Relaxed structures from a DFT study of Na on Cu's site next to interstitial H in Cu2O (Pn-3m)

They can include metastable forms, forms that only their symmetry keeps from distorting, and reference structures, such as a clean host or a free molecule. Many lattices were held, and may come from another functional. Learned potentials proposed many of the starting structures, and made any amorphous part.

A supercell with the defect (47 Cu, 1 H, 1 Na and 24 O atoms, net moment 1 μB), relaxed in HSE06:
73
Lattice="8.494 -4.247 -4.247 -8.494 -4.247 -4.247 4.247 4.247 -8.494" pbc="T T T"
Cu 2.203 -4.232 -14.797
Cu 0.028 -2.078 -14.789
O 3.266 -5.312 -13.751
O -1.079 -1.04 -13.755
Cu 2.21 -2.123 -12.776
Cu 6.465 -2.031 -12.836
Cu 4.342 -4.244 -12.714
Cu -0.02 0.016 -12.682
O 1.161 -3.241 -11.778
O 5.454 -3.156 -11.726
O 0.986 1.094 -11.574
O 9.646 1.136 -11.564
Cu -0.068 -2.337 -10.771
Cu 4.323 -2.142 -10.688
Cu -2.167 -0.117 -10.665
Cu 2.144 -0.008 -10.676
Cu 2.162 -4.266 -10.641
Cu 6.355 -4.247 -10.558
Cu 8.554 -2.071 -10.589
Cu 6.38 0.024 -10.627
O -1.265 -1.445 -9.764
H -1.326 1.116 -9.814
O 3.186 -1.125 -9.659
O -1.075 -5.33 -9.614
O 7.417 -1.057 -9.577
O 3.167 -5.289 -9.502
Cu -2.256 -2.34 -8.552
Cu 2.153 -2.178 -8.57
Cu 4.206 -0.048 -8.569
Cu 8.537 -0.031 -8.551
Cu 2.076 -6.364 -8.497
Cu -2.089 -6.348 -8.474
Cu -0.039 -4.24 -8.548
Cu 4.238 -4.229 -8.465
Cu -6.33 -2.125 -8.477
Cu 6.369 -2.114 -8.508
Na -0.042 -0.193 -8.536
Cu 6.328 2.106 -8.507
Cu 2.141 2.176 -8.436
O 1.036 -7.458 -7.462
O 0.973 -3.1 -7.507
O 5.245 1.014 -7.495
O 5.306 -3.156 -7.437
O 1.123 1.135 -7.365
O -3.256 -3.244 -7.316
Cu 0.02 -6.358 -6.408
Cu -6.379 -4.248 -6.357
Cu 6.339 -4.231 -6.373
Cu 2.084 -4.066 -6.408
Cu 4.253 -2.085 -6.384
Cu 8.494 -2.144 -6.406
Cu 6.325 -0.048 -6.438
Cu 4.254 2.103 -6.383
Cu 4.144 -6.279 -6.293
Cu -2.115 -4.262 -6.311
Cu -0.064 -2.163 -6.316
Cu -4.284 -2.13 -6.295
Cu 2.168 0.083 -6.327
O -0.972 -5.283 -5.306
O 3.199 -4.992 -5.301
O -1.116 -1.101 -5.256
O 3.189 -1.047 -5.312
Cu 8.46 -4.249 -4.275
Cu 0.054 -4.215 -4.234
Cu 4.302 -4.066 -4.183
Cu -2.188 -2.13 -4.17
Cu 2.12 -2.078 -4.237
Cu -0.017 -0.021 -4.24
Cu 4.214 -0.025 -4.192
O 1.076 -3.138 -3.164
O 1.071 1.045 -3.207
Cu -0.018 -2.108 -2.118
O -1.1 -1.055 -1.083

A supercell with the defect (47 Cu, 1 H, 1 Na and 24 O atoms, net moment 1 μB), relaxed in PBEsol:
73
Lattice="8.494 -4.247 -4.247 -8.494 -4.247 -4.247 4.247 4.247 -8.494" pbc="T T T"
Cu 2.189 -4.224 -14.793
Cu 0.026 -2.077 -14.807
O -1.078 -1.042 -13.77
O 3.257 -5.296 -13.742
Cu 6.429 -2.013 -12.867
Cu 2.199 -2.119 -12.778
Cu 4.336 -4.24 -12.7
Cu -0.011 0.001 -12.694
O 1.157 -3.233 -11.767
O 5.475 -3.167 -11.731
O 0.984 1.059 -11.558
O 9.631 1.126 -11.58
Cu -0.112 -2.358 -10.785
Cu 4.352 -2.147 -10.694
Cu -2.176 -0.125 -10.676
Cu 2.217 -0.019 -10.721
Cu 2.158 -4.262 -10.634
Cu -4.239 -2.123 -10.622
Cu 6.382 0.019 -10.635
Cu 4.238 2.109 -10.621
Cu 6.305 -4.242 -10.488
Cu 8.588 -2.023 -10.537
O -1.258 -1.428 -9.756
H -1.338 1.137 -9.829
O 3.225 -1.132 -9.655
O -1.073 -5.337 -9.611
O 7.4 -1.047 -9.55
O 3.162 -5.295 -9.506
Cu -2.273 -2.36 -8.597
Cu 2.222 -2.225 -8.566
Cu 4.238 -0.049 -8.564
Cu -2.088 -6.357 -8.475
Cu 2.063 -6.371 -8.517
Cu -0.041 -4.239 -8.547
Cu 4.236 -4.242 -8.459
Cu -6.341 -2.113 -8.471
Cu 6.365 -2.13 -8.492
Na -0.011 -0.189 -8.506
Cu 8.535 -0.025 -8.538
Cu 6.334 2.111 -8.506
Cu 2.18 2.212 -8.385
O 1.033 -7.458 -7.468
O 0.96 -3.074 -7.522
O 5.253 1.027 -7.481
O 5.304 -3.174 -7.42
O -3.257 -3.234 -7.328
O 1.138 1.185 -7.329
Cu -0.004 -6.365 -6.432
Cu 6.339 -4.257 -6.365
Cu 2.08 -4.028 -6.421
Cu 8.491 -2.159 -6.398
Cu 4.251 -2.079 -6.391
Cu 6.328 -0.057 -6.44
Cu 4.125 -6.274 -6.334
Cu -2.12 -4.258 -6.326
Cu -0.07 -2.211 -6.259
Cu -4.287 -2.126 -6.305
Cu 2.2 0.156 -6.29
O -0.988 -5.293 -5.324
O 3.185 -4.982 -5.331
O 3.19 -1.035 -5.321
O -1.133 -1.116 -5.231
Cu 0.053 -4.233 -4.253
Cu 2.111 -2.072 -4.259
Cu 4.282 -4.05 -4.216
Cu -0.032 -0.038 -4.221
Cu 4.207 -0.018 -4.192
Cu -2.203 -2.149 -4.148
O 1.085 -3.154 -3.189
O 1.064 1.041 -3.212
Cu 2.113 -0.004 -2.122
O -1.078 -1.073 -1.089
Cu -0.025 -0.008 -0.035

A supercell with the defect (47 Cu, 1 H, 1 Na and 24 O atoms, net moment 1 μB), relaxed in RPBE:
73
Lattice="8.494 -4.247 -4.247 -8.494 -4.247 -4.247 4.247 4.247 -8.494" pbc="T T T"
Cu 2.141 -4.256 -14.778
Cu 0.006 -2.083 -14.816
H 7.147 -3.064 -14.153
O 3.394 -1.07 -13.783
O 3.226 -5.267 -13.678
Cu 6.503 -1.947 -12.935
Cu 0.05 -4.225 -12.766
Cu 2.259 -2.1 -12.763
Cu 2.095 -6.346 -12.696
Cu 4.421 -4.258 -12.7
Cu -0.006 -0.051 -12.6
O 5.743 -3.285 -11.841
O 1.14 -3.142 -11.747
O 9.568 1.058 -11.594
O 0.938 0.88 -11.288
Cu -0.249 -2.374 -10.805
Cu 4.623 -2.254 -10.802
Cu 2.453 -0.076 -10.758
Cu -2.24 -0.105 -10.691
Cu 6.426 0.095 -10.683
Cu 2.168 -4.193 -10.649
Cu 8.427 -2.07 -10.54
Cu 4.234 2.075 -10.55
O 3.506 -1.235 -9.756
O -1.389 -1.44 -9.731
O -1.08 -5.326 -9.539
O 3.201 -5.2 -9.516
O 7.367 -0.979 -9.516
O 3.087 2.995 -9.429
Na 0.209 -0.267 -8.938
Cu 2.068 -6.299 -8.577
Cu -0.036 -4.142 -8.552
Cu 2.398 -2.171 -8.604
Cu 4.335 -0.075 -8.583
Cu -2.307 -2.343 -8.457
Cu 6.301 2.132 -8.514
Cu 4.169 4.175 -8.518
Cu -2.112 -6.388 -8.438
Cu -4.279 -4.248 -8.434
Cu 4.318 -4.23 -8.418
Cu 6.426 -2.154 -8.446
Cu 1.987 2.092 -8.267
O 0.894 -2.772 -7.686
O 1.042 -7.451 -7.585
O 0.801 1.018 -7.376
O 5.222 1.055 -7.439
O 5.405 -3.215 -7.331
O -3.262 -3.313 -7.209
Cu 1.964 -3.834 -6.578
Cu 0.046 -6.356 -6.501
Cu 4.101 -6.201 -6.358
Cu 8.465 -2.142 -6.37
Cu 4.295 -2.039 -6.432
Cu 6.298 -0.059 -6.392
Cu 2.03 0.138 -6.36
Cu -0.117 -2.118 -6.268
Cu 4.183 2.13 -6.338
Cu 6.323 -4.374 -6.236
Cu -2.069 -4.32 -6.246
Cu -4.278 -2.137 -6.239
Cu -2.096 -0.105 -6.229
O 3.068 -4.839 -5.503
O 3.221 -0.913 -5.438
O -5.325 -5.258 -5.277
O -1.243 -1.268 -5.061
Cu 0.159 -4.179 -4.251
Cu 4.195 -4.041 -4.289
Cu 2.137 -1.937 -4.345
Cu -0.113 -0.097 -4.169
Cu -2.299 -2.303 -3.947
O 1.152 -3.014 -3.22
O 0.998 1.036 -3.219
Cu 2.098 0.025 -2.127

A supercell with the defect (47 Cu, 1 H, 1 Na and 24 O atoms, net moment 1 μB), relaxed in r2SCAN:
73
Lattice="8.494 -4.247 -4.247 -8.494 -4.247 -4.247 4.247 4.247 -8.494" pbc="T T T"
O 5.295 -3.22 -15.943
Cu 2.193 -4.226 -14.8
Cu 0.022 -2.077 -14.807
O -1.08 -1.04 -13.766
O 3.256 -5.301 -13.748
Cu 6.458 -2.011 -12.865
Cu 2.214 -2.12 -12.789
Cu 4.349 -4.249 -12.714
Cu -0.018 -0.003 -12.676
O 1.169 -3.235 -11.784
O 5.502 -3.182 -11.75
O 9.631 1.125 -11.58
O 0.972 1.048 -11.528
Cu -0.08 -2.353 -10.78
Cu 4.376 -2.159 -10.718
Cu -2.159 -0.131 -10.654
Cu 2.201 -0.034 -10.694
Cu 2.16 -4.259 -10.637
Cu 8.564 -2.047 -10.573
Cu 6.384 0.018 -10.644
Cu 4.235 2.114 -10.611
Cu 6.329 -4.256 -10.509
H -1.305 1.124 -9.807
O -1.251 -1.452 -9.749
O 3.253 -1.144 -9.673
O -1.067 -5.333 -9.602
O 7.409 -1.05 -9.565
O 3.152 -5.283 -9.489
Cu -2.278 -2.355 -8.576
Cu 2.208 -2.197 -8.587
Cu 4.248 -0.053 -8.571
Cu 8.543 -0.028 -8.552
Cu -2.086 -6.358 -8.473
Cu 2.063 -6.367 -8.498
Cu -0.04 -4.222 -8.547
Cu -6.342 -2.118 -8.478
Cu 6.375 -2.128 -8.501
Na -0.025 -0.212 -8.512
Cu 6.331 2.112 -8.505
Cu 4.234 -4.234 -8.449
Cu 2.159 2.196 -8.409
O 0.948 -3.033 -7.533
O 5.256 1.02 -7.48
O 5.312 -3.166 -7.423
O 1.117 1.157 -7.362
O -3.278 -3.229 -7.318
Cu 0.008 -6.361 -6.429
Cu 6.34 -4.248 -6.359
Cu 2.061 -4.006 -6.435
Cu 8.494 -2.155 -6.396
Cu 4.253 -2.071 -6.396
Cu 6.329 -0.062 -6.434
Cu 4.252 2.114 -6.378
Cu 4.13 -6.266 -6.305
Cu -2.132 -4.248 -6.322
Cu -0.086 -2.184 -6.264
Cu -4.3 -2.119 -6.287
Cu 2.177 0.133 -6.314
O -0.986 -5.281 -5.335
O 3.17 -4.957 -5.343
O 3.182 -1.034 -5.326
O -1.151 -1.122 -5.205
Cu 0.054 -4.226 -4.261
Cu 2.105 -2.069 -4.258
Cu 4.276 -4.047 -4.215
Cu -0.037 -0.036 -4.215
Cu 4.192 -0.017 -4.187
Cu -2.22 -2.158 -4.122
O 1.078 -3.151 -3.186
O 1.065 1.043 -3.213
Cu 2.112 -0.001 -2.119
O -1.08 -1.064 -1.078
Cu -0.017 -0.008 -0.021
